Relaxed structures from a DFT study of Bi on N's site at the I2 stacking fault on (0001) in GaN (P63mc)

They can include metastable forms and reference structures, such as a clean host or a free molecule. Learned potentials proposed many of the starting structures, and made any amorphous part.

A guest at one site (BiGa120N119), relaxed in r2SCAN:
240
Lattice="9.551 -5.5143 0 0 11.0286 0 -1.5918 -0.9191 25.9299" pbc="T T T"
Ga 4.775 -2.757 0.024
Ga 7.959 -2.757 0.021
Ga 0 0 0.025
Ga 3.183 0.003 0.012
Ga 6.369 0.003 0.011
Ga 1.594 2.755 0.012
Ga 4.776 2.757 0.006
Ga 7.957 2.755 0.011
Ga 0 5.514 0.024
Ga 3.187 5.514 0.011
Ga 6.364 5.514 0.011
Ga 1.592 8.271 0.021
N 4.775 -2.757 1.967
N 7.959 -2.757 1.965
N 0 0 1.967
N 3.183 0.001 1.959
N 6.368 0.001 1.959
N 1.593 2.756 1.959
N 4.776 2.757 1.955
N 7.958 2.756 1.958
N 0 5.514 1.967
N 3.185 5.514 1.959
N 6.366 5.514 1.958
N 1.592 8.272 1.965
Ga 6.368 -3.678 2.596
Ga 1.593 -0.919 2.598
Ga 4.776 -0.917 2.594
Ga 7.958 -0.919 2.598
Ga 0.001 1.839 2.598
Ga 3.185 1.839 2.594
Ga 6.367 1.838 2.593
Ga 1.594 4.595 2.594
Ga 4.776 4.594 2.593
Ga 7.957 4.594 2.594
Ga -0.001 7.353 2.596
Ga 3.184 7.351 2.598
N 6.368 -3.677 4.54
N 1.592 -0.919 4.543
N 4.776 -0.919 4.541
N 7.96 -0.92 4.543
N 0 1.838 4.543
N 3.184 1.838 4.54
N 6.368 1.838 4.54
N 1.593 4.596 4.541
N 4.775 4.595 4.54
N 7.958 4.594 4.541
N 0 7.353 4.54
N 3.184 7.353 4.543
Ga 4.777 -2.758 5.175
Ga 7.958 -2.758 5.176
Ga -0.002 -0.001 5.176
Ga 3.184 0 5.174
Ga 6.368 0 5.176
Ga 1.592 2.758 5.174
Ga 4.776 2.758 5.174
Ga 7.96 2.756 5.175
Ga 0.001 5.516 5.175
Ga 3.184 5.515 5.176
Ga 6.367 5.515 5.175
Ga 1.59 8.271 5.176
N 4.779 -2.758 7.12
N 7.957 -2.76 7.121
N -0.004 -0.003 7.122
N 3.184 -0.002 7.12
N 6.372 -0.002 7.122
N 1.59 2.758 7.12
N 4.777 2.758 7.12
N 7.962 2.755 7.12
N 0.001 5.518 7.12
N 3.184 5.519 7.122
N 6.366 5.517 7.12
N 1.589 8.27 7.121
Ga 3.184 1.838 7.749
Ga 6.367 -3.676 7.767
Ga 1.589 -0.921 7.752
Ga 4.778 -0.921 7.753
Ga 7.967 -0.923 7.754
Ga -0.003 1.837 7.752
Ga 6.371 1.837 7.753
Ga 1.591 4.599 7.753
Ga 4.776 4.598 7.753
Ga 7.952 4.591 7.755
Ga 0 7.352 7.767
Ga 3.184 7.361 7.754
N 6.367 -3.676 9.718
N 1.585 -0.92 9.697
N 4.783 -0.92 9.697
N 7.978 -0.93 9.699
N -0.004 1.833 9.697
N 3.184 1.838 9.693
N 6.372 1.833 9.697
N 1.595 4.602 9.697
N 4.773 4.601 9.697
N 7.94 4.584 9.699
N 0 7.352 9.718
N 3.184 7.374 9.699
Ga -0.02 -0.012 10.313
Ga 3.184 -0.005 10.315
Ga 6.388 -0.012 10.313
Ga 1.588 2.76 10.315
Ga 4.78 2.76 10.316
Ga 3.184 5.538 10.313
Ga 4.777 -2.75 10.353
Ga 7.965 -2.762 10.352
Ga 7.954 2.752 10.353
Ga 0.007 5.512 10.353
Ga 6.361 5.512 10.353
Ga 1.591 8.279 10.352
N -0.044 -0.025 12.249
N 6.411 -0.025 12.249
N 3.184 5.565 12.249
N 7.971 -2.767 12.307
N 4.778 -2.743 12.307
N 3.184 -0.003 12.262
N 7.948 2.748 12.307
N 1.59 2.758 12.262
N 4.778 2.758 12.262
N 0.014 5.509 12.307
N 6.354 5.509 12.307
N 1.59 8.286 12.307
Ga 1.544 0.891 12.829
Ga 4.824 0.891 12.829
Ga 3.184 3.732 12.829
Ga 7.949 -4.607 12.944
Ga 6.382 -1.841 12.944
Ga 7.969 0.908 12.944
Ga 1.597 6.447 12.944
Ga 4.771 6.447 12.944
Ga -0.015 9.188 12.944
Ga 3.184 -1.824 12.952
Ga 0.012 3.669 12.952
Ga 6.355 3.669 12.952
N 1.522 0.878 14.753
N 4.846 0.878 14.753
N 3.184 3.757 14.753
N 7.95 -4.61 14.897
N 3.184 -1.815 14.916
N 6.385 -1.839 14.897
N 7.969 0.904 14.897
N 0.02 3.664 14.916
N 6.347 3.664 14.916
N 1.6 6.449 14.897
N 4.767 6.449 14.897
N -0.018 9.189 14.897
Ga 3.184 1.838 15.045
Ga 6.367 -3.676 15.536
Ga 1.573 -0.91 15.543
Ga 4.794 -0.91 15.543
Ga -0.002 1.818 15.543
Ga 6.369 1.818 15.543
Ga 1.609 4.607 15.543
Ga 4.759 4.607 15.543
Ga 0 7.352 15.536
Ga 7.977 -0.929 15.557
Ga 7.942 4.585 15.557
Ga 3.184 7.373 15.557
N 6.367 -3.676 17.486
N 1.508 -1.024 17.51
N 4.86 -1.024 17.51
N 7.992 -0.938 17.516
N -0.133 1.817 17.51
Bi 3.184 1.838 17.455
N 6.5 1.817 17.51
N 7.926 4.576 17.516
N 1.543 4.72 17.51
N 4.824 4.72 17.51
N 0 7.352 17.486
N 3.184 7.39 17.516
Ga 7.873 -4.627 18.162
Ga 6.438 -1.897 18.162
Ga 3.184 -1.801 18.161
Ga 8.046 0.887 18.162
Ga 0.032 3.657 18.161
Ga 6.335 3.658 18.161
Ga 1.577 6.524 18.162
Ga 4.791 6.524 18.162
Ga -0.071 9.132 18.162
Ga 1.235 0.713 18.318
Ga 5.132 0.713 18.318
Ga 3.184 4.088 18.318
N 7.942 -4.603 20.123
N 3.184 -1.827 20.124
N 6.383 -1.85 20.123
N 7.977 0.911 20.123
N 0.01 3.671 20.124
N 6.358 3.671 20.124
N 1.59 6.452 20.123
N 4.778 6.452 20.123
N -0.015 9.179 20.123
N 1.52 0.877 20.23
N 4.848 0.877 20.23
N 3.184 3.76 20.23
Ga 3.184 1.838 20.709
Ga 6.367 -3.676 20.78
Ga 1.581 -0.958 20.811
Ga 4.787 -0.958 20.811
Ga 7.965 -0.923 20.766
Ga -0.04 1.848 20.811
Ga 6.407 1.848 20.811
Ga 1.563 4.625 20.811
Ga 4.804 4.625 20.811
Ga 7.953 4.592 20.766
Ga 0 7.352 20.78
Ga 3.184 7.36 20.766
N 6.367 -3.676 22.727
N 1.592 -0.937 22.748
N 4.776 -0.937 22.748
N 7.957 -0.918 22.719
N -0.015 1.847 22.748
N 3.184 1.838 22.685
N 6.383 1.847 22.748
N 1.577 4.604 22.748
N 4.791 4.604 22.748
N 7.961 4.596 22.719
N 0 7.352 22.727
N 3.184 7.35 22.719
Ga 1.594 0.92 23.342
Ga 4.773 0.92 23.342
Ga 3.184 3.673 23.342
Ga 7.953 -4.6 23.371
Ga 3.184 -1.849 23.379
Ga 6.374 -1.841 23.371
Ga 7.965 0.915 23.371
Ga -0.009 3.681 23.379
Ga 6.376 3.681 23.379
Ga 1.592 6.441 23.371
Ga 4.775 6.441 23.371
Ga -0.007 9.187 23.371
N 7.957 -4.598 25.315
N 3.184 -1.841 25.32
N 6.371 -1.839 25.315
N 1.593 0.92 25.297
N 4.774 0.92 25.296
N 7.962 0.916 25.315
N -0.002 3.677 25.32
N 3.184 3.675 25.296
N 6.37 3.677 25.319
N 1.593 6.437 25.315
N 4.775 6.437 25.315
N -0.004 9.19 25.315

A guest at one site (BiGa120N119), relaxed in r2SCAN:
240
Lattice="9.551 -5.5143 0 0 11.0286 0 -1.5918 -0.9191 25.9299" pbc="T T T"
Bi 0 0 1.867
N 6.368 0 1.929
N 3.184 5.515 1.929
N 4.807 -2.775 1.954
N 7.91 -2.633 1.951
N 3.316 -0.019 1.952
N 4.745 2.739 1.954
N 7.877 2.652 1.951
N 1.642 2.882 1.952
N 6.235 5.496 1.951
N 0 5.551 1.954
N 1.675 8.167 1.951
Ga 6.398 -3.693 2.601
Ga 4.861 -0.95 2.602
Ga 7.945 -0.829 2.602
Ga 3.154 1.821 2.601
Ga 6.298 1.781 2.602
Ga 4.691 4.564 2.602
Ga 1.607 4.685 2.602
Ga 3.254 7.295 2.602
Ga 0 7.388 2.601
Ga 1.941 -1.12 2.755
Ga 0.001 2.242 2.756
Ga 7.61 4.394 2.755
N 6.377 -3.681 4.565
N 4.793 -0.926 4.563
N 7.958 -0.9 4.563
N 3.175 1.833 4.565
N 6.353 1.827 4.563
N 1.594 4.615 4.563
N 4.759 4.588 4.563
N 3.2 7.342 4.563
N 0.001 7.363 4.565
N 1.663 -0.959 4.668
N 0.001 1.921 4.668
N 7.889 4.555 4.668
Ga 0 0 5.146
Ga 4.782 -2.76 5.207
Ga 7.932 -2.728 5.25
Ga 3.223 0.01 5.25
Ga 6.368 0 5.219
Ga 7.949 2.719 5.25
Ga 1.62 2.787 5.25
Ga 4.77 2.754 5.207
Ga 0.001 5.522 5.207
Ga 3.184 5.515 5.219
Ga 6.329 5.524 5.25
Ga 1.603 8.233 5.25
N 0 0 7.124
N 4.774 -2.756 7.16
N 7.945 -2.748 7.187
N 3.199 0.009 7.187
N 6.368 0 7.167
N 7.959 2.74 7.187
N 1.607 2.767 7.187
N 4.778 2.759 7.16
N 0.001 5.513 7.16
N 3.184 5.515 7.167
N 6.353 5.523 7.187
N 1.593 8.255 7.187
Ga 6.359 -3.671 7.818
Ga 1.59 -0.917 7.781
Ga 4.782 -0.923 7.811
Ga 7.96 -0.911 7.811
Ga 0.001 1.835 7.781
Ga 3.193 1.844 7.818
Ga 6.361 1.836 7.811
Ga 1.592 4.603 7.811
Ga 4.77 4.592 7.811
Ga 7.962 4.597 7.782
Ga 0 7.343 7.818
Ga 3.191 7.35 7.811
N 1.591 -0.918 9.736
N 0.001 1.837 9.736
N 7.961 4.596 9.736
N 6.366 -3.675 9.76
N 4.779 -0.922 9.755
N 7.961 -0.915 9.755
N 3.186 1.84 9.76
N 6.364 1.838 9.756
N 1.591 4.6 9.756
N 4.773 4.593 9.756
N 0 7.351 9.76
N 3.188 7.352 9.755
Ga 4.777 -2.757 10.393
Ga 7.963 -2.757 10.38
Ga 0 0 10.373
Ga 3.182 -0.002 10.379
Ga 6.368 0 10.389
Ga 1.589 2.757 10.379
Ga 4.776 2.757 10.393
Ga 7.958 2.761 10.38
Ga 0 5.516 10.393
Ga 3.184 5.515 10.389
Ga 6.37 5.512 10.38
Ga 1.593 8.275 10.38
N 4.776 -2.757 12.338
N 7.961 -2.757 12.329
N 0 0 12.325
N 3.183 -0.001 12.329
N 6.368 0 12.335
N 1.591 2.757 12.329
N 4.776 2.758 12.338
N 7.959 2.759 12.33
N 0 5.515 12.338
N 3.184 5.515 12.335
N 6.369 5.513 12.33
N 1.593 8.274 12.329
Ga 7.961 -4.596 12.965
Ga 3.183 -1.837 12.967
Ga 6.37 -1.839 12.967
Ga 1.591 0.919 12.964
Ga 4.775 0.918 12.967
Ga 7.959 0.922 12.969
Ga 0.001 3.676 12.967
Ga 3.182 3.676 12.967
Ga 6.368 3.677 12.97
Ga 1.592 6.436 12.967
Ga 4.778 6.432 12.969
Ga 0 9.192 12.965
N 7.96 -4.596 14.914
N 3.184 -1.837 14.914
N 6.368 -1.839 14.914
N 1.591 0.919 14.913
N 4.776 0.919 14.914
N 7.959 0.921 14.917
N 0.001 3.676 14.914
N 3.183 3.677 14.914
N 6.368 3.677 14.918
N 1.592 6.435 14.914
N 4.777 6.433 14.917
N 0 9.192 14.914
Ga 7.96 -0.919 15.549
Ga 3.184 1.838 15.548
Ga 3.184 7.353 15.549
Ga 6.369 -3.676 15.553
Ga 1.592 -0.919 15.552
Ga 4.776 -0.919 15.55
Ga 0 1.839 15.552
Ga 6.366 1.839 15.553
Ga 1.592 4.596 15.55
Ga 4.775 4.594 15.553
Ga 7.96 4.596 15.554
Ga 0.001 7.354 15.553
N 6.369 -3.674 17.499
N 1.593 -0.92 17.499
N 4.776 -0.919 17.495
N 7.96 -0.92 17.492
N 0 1.84 17.499
N 3.185 1.839 17.492
N 6.366 1.838 17.5
N 1.592 4.596 17.495
N 4.775 4.594 17.5
N 7.96 4.596 17.503
N 0.002 7.353 17.499
N 3.183 7.353 17.492
Ga 7.96 -4.594 18.136
Ga 3.188 -1.84 18.131
Ga 6.368 -1.833 18.131
Ga 1.595 0.921 18.125
Ga 4.772 0.917 18.131
Ga 7.96 0.916 18.126
Ga 0 3.681 18.131
Ga 3.18 3.674 18.131
Ga 6.367 3.676 18.135
Ga 1.596 6.432 18.131
Ga 4.773 6.435 18.126
Ga 0.002 9.19 18.136
N 7.96 -4.59 20.087
N 3.192 -1.842 20.077
N 6.368 -1.829 20.077
N 1.599 0.923 20.068
N 4.768 0.915 20.077
N 7.96 0.912 20.068
N 0 3.686 20.077
N 3.176 3.672 20.077
N 6.364 3.674 20.087
N 1.6 6.429 20.077
N 4.769 6.438 20.068
N 0.004 9.189 20.087
Ga 6.353 -3.666 20.698
Ga 1.608 -0.911 20.699
Ga 4.776 -0.919 20.726
Ga 7.96 -0.919 20.726
Ga 0.015 1.848 20.699
Ga 3.184 1.839 20.726
Ga 6.367 1.821 20.698
Ga 1.592 4.596 20.726
Ga 4.76 4.603 20.698
Ga 7.96 4.596 20.712
Ga 0.002 7.335 20.699
Ga 3.184 7.353 20.726
N 6.339 -3.655 22.638
N 1.624 -0.904 22.638
N 6.364 1.803 22.638
N 0.029 1.859 22.638
N 4.744 4.61 22.638
N 0.004 7.318 22.638
N 4.776 -0.919 22.675
N 7.96 -0.918 22.677
N 3.184 1.838 22.677
N 1.592 4.596 22.675
N 7.96 4.596 22.678
N 3.185 7.353 22.677
Ga 7.96 -4.526 23.208
Ga 6.308 3.642 23.208
Ga 0.06 9.157 23.208
Ga 3.192 -1.841 23.32
Ga 6.367 -1.83 23.319
Ga 1.591 0.919 23.32
Ga 4.77 0.914 23.32
Ga 7.96 0.921 23.319
Ga 0.002 3.685 23.32
Ga 3.176 3.674 23.32
Ga 1.599 6.429 23.319
Ga 4.777 6.433 23.319
N 7.96 -4.505 25.129
N 6.29 3.632 25.129
N 0.078 9.146 25.129
N 3.194 -1.848 25.27
N 6.372 -1.824 25.27
N 1.575 0.91 25.282
N 4.762 0.916 25.27
N 7.96 0.939 25.282
N -0.003 3.691 25.27
N 3.174 3.666 25.27
N 1.606 6.43 25.27
N 4.793 6.424 25.281
Ga 7.96 4.596 25.376
Ga 3.198 -3.684 25.923
Ga 6.383 -3.665 25.915
Ga 1.594 -0.937 25.915
Ga 4.776 -0.919 25.91
Ga -0.015 1.849 25.915
Ga 3.17 1.83 25.923
Ga 6.351 1.847 25.915
Ga -1.591 4.612 25.923
Ga 1.592 4.596 25.91
Ga 4.774 4.577 25.915
Ga 0.017 7.361 25.915

A guest at one site (BiGa120N119), relaxed in r2SCAN:
240
Lattice="9.551 -5.5143 0 0 11.0286 0 -1.5918 -0.9191 25.9299" pbc="T T T"
Ga 7.874 -2.726 0.01
Ga 0.03 0.017 0.009
Ga 6.337 0.017 0.009
Ga 9.481 0.057 0.01
Ga 8.044 2.789 0.01
Ga 3.183 5.479 0.009
Ga 6.437 5.572 0.01
Ga 1.577 8.182 0.01
Ga 4.79 8.182 0.01
Ga 3.183 -0.403 0.163
Ga 1.243 2.958 0.163
Ga 5.124 2.959 0.163
N 4.777 -2.776 1.971
N 7.942 -2.75 1.971
N 0.009 0.005 1.972
N 6.358 0.005 1.972
N 7.976 2.765 1.971
N -0.016 5.525 1.971
N 3.183 5.504 1.972
N 6.383 5.525 1.971
N 1.59 8.252 1.971
N 3.183 -0.082 2.076
N 1.521 2.798 2.075
N 4.846 2.798 2.076
Ga 6.367 -3.676 2.627
Ga 7.953 -0.916 2.615
Ga 3.184 1.838 2.554
Ga 7.965 4.599 2.615
Ga 3.184 7.345 2.615
Ga 0 7.352 2.627
Ga 1.564 -0.948 2.657
Ga 4.803 -0.948 2.657
Ga -0.039 1.828 2.657
Ga 6.406 1.828 2.657
Ga 1.581 4.634 2.657
Ga 4.787 4.634 2.657
N 3.184 1.838 4.532
N 6.367 -3.676 4.574
N 1.577 -0.928 4.595
N 4.79 -0.928 4.595
N 7.961 -0.92 4.568
N -0.015 1.83 4.595
N 6.382 1.83 4.595
N 1.592 4.612 4.595
N 4.776 4.612 4.595
N 7.957 4.594 4.567
N 0 7.352 4.574
N 3.184 7.355 4.568
Ga 4.775 -2.764 5.219
Ga 7.953 -2.753 5.219
Ga -0.009 -0.005 5.226
Ga 3.184 0.003 5.189
Ga 6.376 -0.005 5.226
Ga 1.594 2.755 5.189
Ga 4.773 2.755 5.189
Ga 7.965 2.761 5.219
Ga -0.006 5.517 5.219
Ga 3.184 5.524 5.226
Ga 6.374 5.517 5.219
Ga 1.592 8.264 5.219
N 3.183 0.001 7.144
N 1.593 2.756 7.144
N 4.774 2.756 7.144
N 4.774 -2.761 7.163
N 7.957 -2.754 7.163
N -0.002 -0.001 7.167
N 6.369 -0.001 7.167
N 7.962 2.76 7.163
N -0.004 5.515 7.163
N 3.184 5.517 7.167
N 6.371 5.515 7.163
N 1.593 8.268 7.163
Ga 6.367 -3.676 7.799
Ga 1.595 -0.918 7.789
Ga 4.772 -0.918 7.789
Ga 7.959 -0.919 7.801
Ga 0.002 1.84 7.789
Ga 3.183 1.838 7.783
Ga 6.365 1.841 7.789
Ga 1.591 4.592 7.789
Ga 4.777 4.592 7.789
Ga 7.96 4.596 7.802
Ga 0 7.352 7.799
Ga 3.184 7.352 7.801
N 6.367 -3.676 9.743
N 1.593 -0.918 9.737
N 4.774 -0.918 9.737
N 7.959 -0.919 9.745
N 0.001 1.839 9.737
N 3.183 1.838 9.733
N 6.367 1.84 9.736
N 1.591 4.594 9.737
N 4.776 4.594 9.736
N 7.96 4.596 9.745
N 0 7.352 9.743
N 3.183 7.353 9.745
Ga 4.775 -2.755 10.373
Ga 7.961 -2.758 10.373
Ga 0.002 0.001 10.372
Ga 3.183 0.001 10.371
Ga 6.366 0.001 10.37
Ga 1.593 2.756 10.371
Ga 4.774 2.757 10.369
Ga 7.958 2.757 10.373
Ga 0.001 5.513 10.373
Ga 3.184 5.512 10.37
Ga 6.366 5.514 10.373
Ga 1.592 8.273 10.373
N 4.775 -2.756 12.32
N 7.96 -2.758 12.32
N 0.001 0.001 12.322
N 3.183 0.001 12.321
N 6.366 0.001 12.318
N 1.592 2.757 12.321
N 4.775 2.757 12.317
N 7.959 2.757 12.32
N 0.001 5.513 12.32
N 3.184 5.513 12.318
N 6.367 5.515 12.32
N 1.592 8.273 12.32
Ga 7.959 -4.595 12.956
Ga 3.183 -1.837 12.956
Ga 6.368 -1.838 12.952
Ga 1.592 0.919 12.958
Ga 4.776 0.92 12.955
Ga 7.959 0.919 12.954
Ga 0 3.676 12.956
Ga 3.184 3.676 12.955
Ga 6.366 3.676 12.952
Ga 1.592 6.434 12.952
Ga 4.775 6.434 12.954
Ga 0 9.19 12.956
N 7.958 -4.594 14.905
N 3.183 -1.839 14.905
N 6.368 -1.838 14.897
N 1.592 0.919 14.909
N 4.776 0.921 14.904
N 7.959 0.919 14.9
N -0.002 3.676 14.905
N 3.185 3.677 14.904
N 6.366 3.676 14.897
N 1.592 6.435 14.898
N 4.775 6.434 14.9
N 0 9.189 14.905
Ga 6.363 -3.673 15.539
Ga 1.591 -0.92 15.544
Ga 4.778 -0.92 15.534
Ga 7.955 -0.917 15.54
Ga -0.001 1.839 15.544
Ga 3.185 1.839 15.544
Ga 6.371 1.841 15.539
Ga 1.592 4.599 15.534
Ga 4.779 4.598 15.539
Ga 7.956 4.594 15.534
Ga 0 7.348 15.539
Ga 3.183 7.348 15.54
N 6.359 -3.671 17.485
N 1.591 -0.924 17.495
N 4.782 -0.923 17.476
N 7.951 -0.915 17.485
N -0.004 1.841 17.495
N 3.187 1.841 17.494
N 6.375 1.843 17.485
N 1.592 4.603 17.476
N 4.783 4.6 17.485
N 7.952 4.591 17.476
N 0 7.343 17.485
N 3.183 7.344 17.485
Ga 7.943 -4.603 18.106
Ga 3.198 -1.848 18.106
Ga 6.367 -1.838 18.133
Ga 1.592 0.919 18.12
Ga 4.791 0.911 18.106
Ga 7.959 0.919 18.134
Ga -0.001 3.694 18.106
Ga 3.185 3.694 18.106
Ga 6.367 3.676 18.133
Ga 1.592 6.434 18.133
Ga 4.775 6.434 18.134
Ga -0.015 9.181 18.106
N 7.927 -4.61 20.045
N 3.212 -1.858 20.046
N 4.807 0.905 20.045
N -0.004 3.711 20.046
N 3.187 3.711 20.045
N -0.029 9.17 20.045
N 6.367 -1.838 20.084
N 1.592 0.919 20.086
N 7.959 0.919 20.083
N 6.368 3.677 20.084
N 1.592 6.433 20.084
N 4.775 6.433 20.083
Ga 1.591 -0.988 20.616
Ga -0.06 1.872 20.616
Ga 3.243 1.872 20.616
Ga 6.359 -3.673 20.727
Ga 4.774 -0.918 20.727
Ga 7.953 -0.914 20.727
Ga 6.375 1.841 20.727
Ga 1.592 4.594 20.727
Ga 4.782 4.601 20.727
Ga 7.96 4.596 20.727
Ga -0.002 7.344 20.727
Ga 3.185 7.344 20.727
N 1.591 -1.009 22.537
N -0.078 1.883 22.537
N 3.261 1.883 22.537
N 6.357 -3.666 22.678
N 4.758 -0.909 22.689
N 7.945 -0.915 22.678
N 6.377 1.848 22.678
N 1.591 4.575 22.689
N 4.789 4.599 22.678
N 7.976 4.605 22.689
N 0.003 7.338 22.678
N 3.18 7.338 22.678
Ga 1.591 0.919 22.783
Ga 7.957 -4.577 23.323
Ga 3.168 -1.849 23.323
Ga 6.353 -1.83 23.331
Ga 4.777 0.938 23.323
Ga 7.959 0.919 23.317
Ga -0.017 3.668 23.323
Ga 3.2 3.668 23.323
Ga 6.381 3.684 23.331
Ga 1.592 6.417 23.331
Ga 4.775 6.433 23.317
Ga 0.015 9.18 23.323
Bi 1.592 0.919 25.204
N 7.827 -4.576 25.289
N 3.233 -1.962 25.289
N 6.336 -1.82 25.292
N 4.907 0.938 25.289
N 7.959 0.919 25.266
N 6.398 3.694 25.292
N -0.083 3.781 25.289
N 3.266 3.781 25.289
N 1.592 6.397 25.292
N 4.775 6.433 25.266
N -0.05 9.066 25.289
